Relaxed surfaces of Rh2MnSn (Fm-3m)

Miller indices refer to the conventional cell with roughly a = 6.2 Å. A slab's termination, or an adsorbate's site, needn't be the most stable one. Unless it was free, the lattice is the bulk crystal's, which may come from another functional.

A (110) slab (5 Mn, 10 Rh and 5 Sn atoms, net moment 23.8 μB), relaxed in r2SCAN:
20
Lattice="4.4215 0 0 0 6.253 0 0 0 23.183" pbc="T T F"
Sn 0 3.126 7.017
Mn 0 0 7.131
Rh 2.211 1.614 7.323
Rh 2.211 4.639 7.323
Sn 2.211 0 9.386
Rh 0 1.573 9.385
Mn 2.211 3.126 9.397
Rh 0 4.68 9.385
Mn 0 0 11.592
Rh 2.211 1.559 11.592
Sn 0 3.126 11.592
Rh 2.211 4.694 11.592
Sn 2.211 0 13.797
Rh 0 1.573 13.799
Mn 2.211 3.126 13.786
Rh 0 4.68 13.799
Rh 2.211 1.614 15.86
Rh 2.211 4.639 15.86
Mn 0 0 16.052
Sn 0 3.126 16.166

A (331) slab (16 Mn, 32 Rh and 16 Sn atoms, net moment 76.1 μB), relaxed in r2SCAN:
64
Lattice="8.843 0 0 2.2108 9.6365 0 0 0 25.8162" pbc="T T F"
Mn 2.212 9.488 7.331
Sn 2.215 6.435 7.718
Sn 6.629 6.549 7.794
Rh 4.343 7.96 7.784
Rh 8.923 7.959 7.785
Rh 4.432 5.087 8.414
Rh 8.833 5.094 8.394
Mn 6.647 3.551 8.546
Mn 2.194 3.536 8.557
Rh 8.843 1.969 9.057
Rh 4.42 2.074 9.123
Sn 2.257 0.536 9.18
Sn 6.585 0.538 9.174
Rh 2.212 8.6 9.747
Rh 6.632 8.623 9.671
Mn 4.418 7.089 10.094
Mn 8.847 7.084 10.094
Rh 2.207 5.579 10.42
Rh 6.637 5.574 10.417
Sn 8.845 4.043 10.764
Sn 4.419 4.069 10.798
Rh 2.205 2.516 11.127
Rh 6.638 2.524 11.106
Mn 4.419 0.996 11.471
Mn 8.846 0.997 11.471
Rh 4.413 9.148 11.818
Rh 8.852 9.149 11.805
Sn 2.208 7.604 12.215
Sn 6.636 7.629 12.163
Rh 4.428 6.1 12.567
Rh 8.837 6.084 12.567
Mn 2.208 4.565 12.908
Mn 6.635 4.565 12.908
Rh 4.415 3.029 13.249
Rh 8.849 3.045 13.249
Sn 6.635 1.525 13.601
Sn 2.208 1.5 13.653
Rh 6.641 9.617 13.999
Rh 11.045 9.617 14.012
Mn 4.424 8.133 14.346
Mn 8.84 8.132 14.346
Rh 2.205 6.605 14.71
Rh 6.638 6.613 14.69
Sn 4.424 5.061 15.018
Sn 8.841 5.086 15.052
Rh 2.206 3.555 15.4
Rh 6.636 3.551 15.396
Mn 4.425 2.04 15.723
Mn 8.839 2.046 15.722
Rh 2.211 0.506 16.145
Rh 6.631 0.529 16.069
Sn 2.258 8.591 16.642
Sn 6.586 8.593 16.636
Rh 4.423 7.055 16.693
Rh 8.843 7.16 16.759
Mn 2.196 5.578 17.27
Mn 6.649 5.593 17.259
Rh 4.411 4.043 17.403
Rh 8.853 4.035 17.422
Rh 4.5 1.169 18.032
Rh 8.763 1.17 18.031
Sn 2.215 2.58 18.022
Sn 6.628 2.694 18.098
Mn 8.842 9.278 18.486

A (111) slab (6 Mn, 12 Rh and 6 Sn atoms, net moment 28 μB), relaxed in r2SCAN:
24
Lattice="4.4215 0 0 0 7.6583 0 0 0 25.1704" pbc="T T F"
Mn 0 7.643 7.344
Rh 0 2.471 8.303
Rh 2.211 6.438 8.298
Sn 0 5.05 8.847
Sn 2.211 1.322 8.904
Rh 2.211 3.86 9.891
Rh 0 7.64 9.933
Mn 0 2.557 10.815
Mn 2.211 6.378 10.819
Rh 2.211 1.27 11.66
Rh 0 5.11 11.654
Sn 0 0 12.585
Sn 2.211 3.829 12.585
Rh 0 2.548 13.517
Rh 2.211 6.388 13.51
Mn 2.211 1.28 14.352
Mn 0 5.101 14.356
Rh 0 0.018 15.238
Rh 2.211 3.799 15.28
Sn 0 2.608 16.324
Sn 2.211 6.336 16.267
Rh 2.211 1.22 16.873
Rh 0 5.187 16.867
Mn 0 0.015 17.827

A (221) slab (10 Mn, 20 Rh and 10 Sn atoms, net moment 47.2 μB), relaxed in r2SCAN:
40
Lattice="4.4215 0 0 0 13.2645 0 0 0 24.7616" pbc="T T F"
Rh 2.211 4.193 7.478
Sn 0 2.815 7.617
Mn 2.211 9.542 7.833
Rh 2.211 1.464 8.404
Rh 0 8.069 8.435
Sn 2.211 6.567 8.585
Mn 0 13.236 8.656
Rh 0 5.124 9.27
Rh 2.211 11.804 9.336
Sn 0 10.381 9.634
Mn 2.211 3.655 9.855
Rh 0 2.183 10.338
Rh 2.211 8.829 10.322
Mn 0 7.341 10.838
Sn 2.211 0.74 10.888
Rh 2.211 5.914 11.316
Rh 0 12.529 11.322
Sn 0 4.425 11.834
Mn 2.211 11.048 11.835
Rh 0 9.577 12.303
Rh 2.211 2.951 12.459
Mn 0 1.48 12.927
Sn 2.211 8.102 12.927
Rh 0 6.613 13.446
Rh 2.211 13.263 13.44
Mn 2.211 5.187 13.923
Sn 0 11.787 13.874
Rh 0 3.698 14.44
Rh 2.211 10.344 14.423
Mn 0 8.873 14.907
Sn 2.211 2.147 15.128
Rh 0 0.724 15.426
Rh 2.211 7.404 15.492
Mn 2.211 12.556 16.105
Sn 0 5.96 16.176
Rh 2.211 4.459 16.326
Rh 0 11.063 16.357
Mn 0 2.986 16.928
Sn 2.211 9.712 17.145
Rh 0 8.335 17.284
